Relaxed surfaces of La5Y3O12 (P1)

Miller indices refer to the conventional cell with roughly a = 6.9 Å, b = 7.0 Å, c = 7.0 Å, alpha = 91.7°, beta = 91.9°, gamma = 92.0°. A slab's termination, or an adsorbate's site, needn't be the most stable one. Unless it was free, the lattice is the bulk crystal's, which may come from another functional.

A (103) slab (25 La, 60 O and 15 Y atoms), relaxed in r2SCAN with the first 28 atoms held:
100
Lattice="7.0095 0 0 0.5293 22.2284 0 0 0 25.4893" pbc="T T F"
O 0.239 1.597 11.029
La 4.779 5.307 10.975
O 6.239 21.149 11.023
La 7.037 9.039 11.098
La 3.499 8.627 12.201
O 3.193 16.297 12.217
O 4.669 18.771 12.292
La 5.728 12.324 12.389
O 6.484 4.796 12.555
Y 2.373 18.445 12.583
O 2.057 3.235 12.746
O 1.241 7.758 12.679
O 5.474 9.921 12.726
O 4.799 1.131 12.806
Y 1.642 5.507 12.779
O 1.238 12.409 12.786
Y 5.355 16.682 12.764
O 2.561 20.795 12.795
La 1.395 14.907 12.933
O 3.792 6.265 12.995
O 5.988 14.553 13.214
O 0.517 17.23 13.219
La 5.058 20.94 13.166
La 6.787 2.443 13.289
La 3.249 2.031 14.391
O 2.943 9.701 14.407
O 4.419 12.175 14.482
La 5.478 5.729 14.58
O 3.153 7.244 8.004
La 3.867 21.729 7.982
O 4.617 9.678 8.128
La 5.97 3.126 8.213
O 5.221 1.011 8.305
O 7.145 17.928 8.338
Y 5.277 7.663 8.41
Y 2.453 9.455 8.443
O 1.856 20.946 8.435
O 2.571 11.615 8.504
O 5.453 14.199 8.524
O 1.16 3.455 8.561
Y 2.157 18.664 8.639
O 4.274 19.666 8.609
O 5.966 5.475 8.663
La 1.445 5.915 8.669
O 2.57 16.522 8.683
O 0.487 8.15 8.788
La 4.976 11.947 8.759
La 7.271 15.657 8.892
La 3.792 15.198 9.995
La 5.94 18.881 10.045
O 2.911 0.671 10.05
O 4.483 3.159 10.096
Y 2.121 2.775 10.437
O 6.725 11.321 10.362
Y 1.856 12.147 10.548
O 1.494 14.332 10.485
O 5.78 16.502 10.526
Y 5.071 0.985 10.58
O 2.317 5.183 10.641
O 5.066 7.667 10.579
O 2.286 9.744 10.61
O 1.495 19.045 10.658
O 4.041 12.731 10.784
La 1.602 21.471 10.762
Y 2.166 11.879 14.741
O 6.757 20.568 14.742
O 1.006 1.284 14.892
O 5.236 3.374 14.94
O 0.983 5.787 14.901
O 2.334 14.16 14.914
Y 5.091 10.139 14.973
O 5.022 16.772 15.004
O 2.313 18.917 14.952
Y 1.935 21.122 14.974
La 1.117 8.348 15.091
O 4.067 21.984 15.203
O 5.628 7.916 15.423
O 0.273 10.607 15.377
La 4.86 14.378 15.508
La 7.015 18.107 15.483
O 2.813 3.094 16.644
La 3.524 17.624 16.588
Y 1.879 5.159 16.743
O 1.229 16.712 16.729
O 4.252 5.586 16.826
La 5.811 21.342 16.776
Y 1.665 14.584 16.907
O 2.123 7.474 17.041
O 1.981 12.275 16.987
O 6.552 13.624 16.959
O 5.323 19.115 16.974
O 1.182 21.587 17.034
Y 5.033 3.46 17.099
O 5.077 9.995 17.243
O 3.665 15.361 17.211
La 0.916 1.61 17.254
La 4.337 7.866 17.404
O 5.638 1.435 17.53
O 0.151 4.035 17.457
La 6.983 11.547 17.511

A (310) slab (25 La, 60 O and 15 Y atoms), relaxed in r2SCAN with the first 29 atoms held:
100
Lattice="7.0136 0 0 0.4291 22.381 0 0 0 25.4642" pbc="T T F"
O 2.479 0.37 10.858
O 4.572 8.697 10.851
La 3.689 15.201 10.913
O 6.153 11.307 11.11
La 5.877 18.981 11.122
O 1.644 3.75 12.186
O 3.223 6.356 12.168
La 2.365 18.478 12.191
Y 4.547 22.238 12.306
La 0.764 5.975 12.544
O 5.337 14.708 12.524
O 7.126 17.642 12.642
O 4.315 19.935 12.629
Y 3.801 4.229 12.683
O 3.683 10.966 12.747
O 6.901 22.334 12.719
O 0.982 8.421 12.777
O 0.898 13.132 12.827
Y 0.501 15.386 12.759
La 6.776 2.401 12.9
O 4.35 2.037 13.025
O 2.686 16.091 13.032
La 3.467 8.541 13.088
O 5.931 4.647 13.284
La 5.655 12.321 13.296
O 3.43 22.077 14.342
La 2.143 11.818 14.365
O 1.852 19.471 14.36
Y 4.325 15.578 14.48
O 1.953 17.123 7.934
La 2.475 9.157 8.071
O 3.486 19.621 8.05
O 4.159 11.01 8.249
La 1.194 19.462 8.237
O 5.468 5.57 8.342
O 0.384 8.52 8.344
Y 4.779 13.081 8.288
Y 4.068 17.566 8.392
O 3.847 1.776 8.506
O 6.862 13.376 8.539
O 1.465 21.696 8.524
Y 0.488 6.248 8.601
O 4.71 15.337 8.552
La 7.251 15.82 8.646
O 0.893 4.109 8.679
O 2.685 7.09 8.822
O 6.265 17.976 8.823
La 3.841 21.931 8.8
La 5.639 3.285 8.87
La 2.174 2.776 9.969
O 1.889 10.39 10.024
Y 4.356 6.424 10.073
O 3.546 13.032 10.096
La 1.009 12.591 10.391
O 5.549 21.306 10.37
O 6.904 1.909 10.459
O 4.17 4.171 10.469
Y 4.041 10.818 10.522
O 6.708 6.659 10.589
O 1.205 15.114 10.615
O 3.911 17.569 10.562
O 1.106 19.705 10.626
Y 0.689 22.11 10.564
La 6.992 9.028 10.687
O 5.159 8.158 14.636
La 1.007 21.739 14.722
O 4.093 13.325 14.815
O 0.774 1.734 14.896
O 3.403 4.386 14.933
Y 0.342 8.696 14.942
O 6.927 11.083 14.862
O 6.665 15.64 14.872
Y 4.01 20.021 14.85
O 0.672 6.502 15.001
La 6.968 18.15 15.06
O 2.487 9.515 15.163
O 4.485 17.734 15.189
La 3.263 1.974 15.354
La 5.399 5.688 15.513
O 6.155 20.374 15.45
Y 4.244 8.91 16.502
La 1.931 5.221 16.58
O 3.291 15.414 16.62
O 1.724 12.802 16.652
O 4.947 1.203 16.779
O 6.642 4.307 16.77
La 0.692 14.922 16.782
Y 0.084 2.17 16.89
O 3.706 6.823 16.874
O 6.467 9.065 16.964
Y 3.932 13.232 16.966
O 1.034 17.337 16.983
O 2.094 2.946 17.128
O 4.472 11.121 17.147
O 3.903 19.869 17.12
O 0.741 22.25 17.099
La 6.776 11.286 17.238
La 3.255 17.709 17.202
La 5.711 21.525 17.474
O 6.013 13.615 17.591

A (031) slab (25 La, 60 O and 15 Y atoms), relaxed in r2SCAN with the first 28 atoms held:
100
Lattice="6.9542 0 0 0.4626 22.3824 0 0 0 25.6442" pbc="T T F"
La 6.924 18.134 11.09
O 0.896 11.625 11.155
O 2.398 14.2 11.239
La 2.126 21.828 11.246
O 4.871 6.609 12.205
Y 5.579 21.387 12.316
O 6.418 9.224 12.432
La 0.359 2.751 12.495
La 4.024 8.87 12.74
O 1.639 17.542 12.664
O 3.41 20.54 12.743
O 0.055 0.272 12.799
Y 6.977 7.069 12.849
O 2.839 2.874 12.857
O 4.234 11.299 12.931
O 6.76 13.9 12.889
Y 3.791 18.284 12.902
La 3.075 5.3 13.03
O 4.216 16.016 13.052
O 5.92 19.155 13.106
O 0.658 4.967 13.347
La 6.686 11.476 13.283
O 2.16 7.542 13.432
La 1.887 15.17 13.439
O 5.096 22.334 14.398
Y 5.341 14.729 14.508
O 6.18 2.566 14.624
La 0.583 18.476 14.688
O 5.195 19.996 8.02
O 6.27 0.137 8.152
La 0.973 15.921 8.223
Y 5.531 12.149 8.306
O 1.819 8.333 8.433
O 7.223 13.757 8.371
La 4.45 22.339 8.405
O 3.558 11.439 8.498
O 4.257 2.184 8.631
O 3.162 16.255 8.63
Y 7.281 20.471 8.55
O 6.969 4.713 8.691
Y 3.824 9.117 8.704
O 5.944 10.157 8.761
O 1.01 18.278 8.777
La 3.51 18.694 8.8
La 6.615 2.467 8.88
O 4.297 7.003 8.93
La 1.927 6.093 9.027
O 2.521 20.852 9.007
Y 5.417 5.655 10.137
La 0.599 9.305 10.162
O 5.113 13.246 10.164
O 6.736 15.917 10.216
O 1.396 1.75 10.45
O 3.213 4.784 10.565
O 0.388 6.891 10.621
La 4.265 15.487 10.565
Y 3.534 2.598 10.688
O 3.084 9.531 10.699
Y 0.285 13.7 10.679
O 7.01 20.51 10.716
O 3.979 0.188 10.818
O 4.47 17.967 10.769
O 5.69 3.296 10.917
La 3.244 11.899 10.854
La 3.819 2.266 14.911
O 1.378 11.015 14.876
Y 6.739 0.441 15.041
O 6.489 7.27 15.046
O 3.186 13.985 14.978
O 7.224 16.047 14.979
O 3.051 18.587 15.009
O 4.001 4.652 15.08
Y 3.57 11.598 15.105
O 3.92 9.4 15.181
La 3.3 21.067 15.2
O 5.678 12.56 15.323
O 1.931 0.899 15.596
La 6.473 4.891 15.605
La 1.587 8.559 15.638
O 0.808 20.641 15.574
Y 5.102 8.05 16.559
O 4.964 15.658 16.671
O 2.9 7.244 16.868
La 0.381 11.761 16.896
La 4.006 17.838 16.941
O 6.726 9.496 17.029
O 6.489 18.254 16.994
O 1.174 4.153 17.059
Y 3.318 5.111 17.08
Y 7.137 16.048 17.15
O 2.774 11.986 17.153
O 4.364 20.288 17.154
O 6.601 0.391 17.326
O 3.534 2.788 17.272
O 5.308 5.937 17.302
La 3.092 14.205 17.372
La 1.489 2.059 17.627
O 0.778 14.031 17.615
O 2.289 16.533 17.632
La 6.543 20.609 17.571

A (111) slab (30 La, 72 O and 18 Y atoms), relaxed in r2SCAN with the first 42 atoms held:
120
Lattice="10.0501 0 0 -0.0566 17.424 0 0 0 27.3334" pbc="T T F"
Y 1.471 1.855 11.718
Y 6.468 10.567 11.718
O 5.784 0.849 12.588
O 0.231 6.115 12.615
O 3.424 7.424 12.618
O 0.731 9.561 12.588
O 5.228 14.827 12.615
O 8.42 16.136 12.618
O 9.692 2.099 13.066
O 4.639 10.811 13.066
O 2.105 0.284 13.202
Y 7.416 2.459 13.18
O 2.509 3.239 13.18
La 3.98 5.123 13.231
La 7.976 6.769 13.196
O 7.101 8.996 13.202
Y 2.363 11.171 13.18
O 7.506 11.951 13.18
La 8.977 13.835 13.231
La 2.923 15.481 13.196
Y 1.441 7.704 13.731
Y 6.437 16.416 13.731
O 5.48 3.37 14.121
O 8.153 4.445 14.145
O 0.426 12.082 14.121
O 3.1 13.157 14.145
La 3.965 1.547 14.201
La 0.47 4.175 14.186
O 5.814 6.396 14.216
La 4.909 8.643 14.19
La 8.962 10.259 14.201
La 5.467 12.887 14.186
O 0.76 15.108 14.216
La 9.906 17.355 14.19
O 7.678 0.686 14.764
O 9.487 7.952 14.812
O 2.624 9.398 14.764
O 4.434 16.664 14.812
O 2.191 5.854 14.898
O 7.188 14.566 14.898
Y 6.458 4.736 15.616
Y 1.405 13.448 15.616
Y 6.336 16.435 7.817
O 7.49 0.33 8.941
O 5.267 3.116 8.876
O 8.493 4.469 8.902
O 5.782 6.707 8.869
O 0.2 11.919 8.873
O 3.464 13.257 8.91
O 7.055 14.824 8.856
O 0.725 15.461 8.878
O 4.582 16.627 8.877
La 3.094 3.878 9.342
O 2.191 5.908 9.31
La 8.142 12.49 9.32
O 9.447 7.936 9.367
O 2.578 9.217 9.434
La 8.962 2.41 9.451
La 3.882 11.017 9.515
Y 2.276 16.845 9.505
Y 7.287 8.107 9.585
Y 6.458 4.833 9.765
Y 1.432 13.492 9.766
O 0.857 3.423 10.24
La -0.001 5.847 10.154
La 3.835 7.373 10.173
La 0.469 9.846 10.194
O 8.097 10.338 10.202
La 8.95 16.087 10.22
O 0.441 0.455 10.274
La 5.492 1.324 10.277
O 3.147 1.434 10.268
O 5.43 9.25 10.268
O 5.902 12.285 10.328
La 4.93 14.389 10.255
O 4.442 4.937 10.923
O 9.35 13.806 10.863
O 2.692 15.273 10.897
O 7.294 2.837 11
O 7.602 6.434 10.958
O 2.247 11.765 11.051
O 0.585 3.595 16.426
O 0.164 0.177 16.507
O 3.538 1.583 16.541
O 5.267 9.029 16.455
O 8.441 10.474 16.477
O 5.637 12.601 16.509
O 4.671 4.935 16.991
O 9.63 13.827 16.953
La 7.952 1.021 17.124
O 7 3.12 17.136
Y 2.364 5.472 17.131
O 7.532 6.039 17.112
Y 7.381 14.018 17.118
O 2.479 14.848 17.069
La 3.923 16.699 17.147
La 9.123 7.983 17.222
La 2.816 9.554 17.197
O 1.995 11.968 17.187
Y 1.414 1.886 17.665
Y 6.451 10.578 17.654
O 3.28 7.338 17.833
O 0.371 6.118 17.875
La 5.56 7.218 17.899
La 9.064 4.364 17.997
La 9.765 11.534 18.043
La 3.944 12.952 18.04
La 0.497 15.878 17.953
La 4.711 2.909 18.058
O 0.645 9.492 18.071
O 8.104 16.031 18.327
O 5.415 14.979 18.374
O 5.824 0.517 18.51
O 2.609 3.56 18.482
O 7.204 8.714 18.523
O 4.404 10.867 18.538
O 7.621 12.356 18.522
O 2.146 17.35 18.53
O 9.435 2.075 18.551
Y 6.464 16.299 19.511

A (010) slab (10 La, 24 O and 6 Y atoms), relaxed in r2SCAN with the first 15 atoms held:
40
Lattice="6.9542 0 0 0.2383 7.0096 0 0 0 28.8263" pbc="T T F"
Y 0.275 3.19 11.83
O 6.671 5.368 12.108
La 4.276 4.935 12.29
O 2.412 3.457 12.531
O 4.248 0.173 13.231
La 6.7 0.231 13.621
O 6.774 2.657 14.005
O 4.23 4.616 14.821
La 1.902 3.691 14.925
O 1.653 6.187 14.93
Y 3.805 6.817 15.388
Y 5.355 2.937 15.802
O 5.696 0.571 15.855
O 3.186 1.999 15.943
O 0.293 3.99 16.657
La 2.236 3.577 7.959
O 2.026 5.807 7.997
O 4.425 4.321 8.095
Y 4.037 6.506 8.573
O 5.833 0.447 8.824
O 3.328 1.747 8.917
Y 5.451 2.629 9.044
O 0.519 3.665 9.505
La 0.745 6.279 9.99
O 3.3 6.225 10.548
O 5.09 2.909 11.121
O 0.861 1.056 11.513
La 3.246 1.426 11.596
La 0.608 6.423 17.24
O 3.087 6.427 17.466
O 4.867 3.231 17.93
La 3.121 1.691 18.543
O 0.647 1.201 18.776
Y 6.996 3.41 18.92
O 6.43 5.61 19.143
La 3.998 5.104 19.178
O 2.204 3.688 19.311
O 4.018 0.225 20.153
La 6.19 0.559 20.636
O 5.887 2.657 20.617
